Relaxed crystal structures

NaAuCl2 (I4/mcm), relaxed in r2SCAN:
{"group": "I4/mcm", "cell": {"a": 7.508, "c": 7.047}, "sites": [["Na", "4a", 0, 0, 0.25], ["Au", "4d", 0, 0.5, 0], ["Cl", "8h", 0.2156, 0.7156, 0]]}

NaLaAu4O8 (I-4), relaxed in r2SCAN:
{"group": "I-4", "cell": {"a": 6.118, "c": 10.147}, "sites": [["La", "2b", 0, 0, 0.5], ["Na", "2c", 0, 0.5, 0.25], ["Au", "8g", 0.0046, 0.7514, 0.8742], ["O", "8g", 0.1576, 0.7171, 0.0477], ["O", "8g", 0.8526, 0.7897, 0.7005]]}

NaAuSc2O4 (P-3m1), relaxed in r2SCAN:
{"group": "P-3m1", "cell": {"a": 3.192, "c": 11.501}, "sites": [["Au", "1a", 0, 0, 0], ["Na", "1b", 0, 0, 0.5], ["O", "2c", 0, 0, 0.1782], ["Sc", "2d", "1/3", "2/3", 0.2659], ["O", "2d", "2/3", "1/3", 0.3616]]}

NaAu3Hf3O8 (R-3m), relaxed in r2SCAN:
{"group": "R-3m", "cell": {"a": 6.527, "c": 18.372}, "sites": [["Na", "3a", 0, 0, 0], ["Hf", "9e", 0.5, 0, 0], ["Au", "9d", 0.5, 0, 0.5], ["O", "6c", 0, 0, 0.3862], ["O", "18h", 0.8205, 0.1795, 0.0564]]}

Na3Lu4AuO8 (R-3m), relaxed in r2SCAN:
{"group": "R-3m", "cell": {"a": 3.343, "c": 67.722}, "sites": [["Au", "3a", 0, 0, 0], ["Na", "3b", 0, 0, 0.5], ["Na", "6c", 0, 0, 0.086], ["Lu", "6c", 0, 0, 0.3789], ["Lu", "6c", 0, 0, 0.793], ["O", "6c", 0, 0, 0.0301], ["O", "6c", 0, 0, 0.7293], ["O", "6c", 0, 0, 0.4427], ["O", "6c", 0, 0, 0.1433]]}
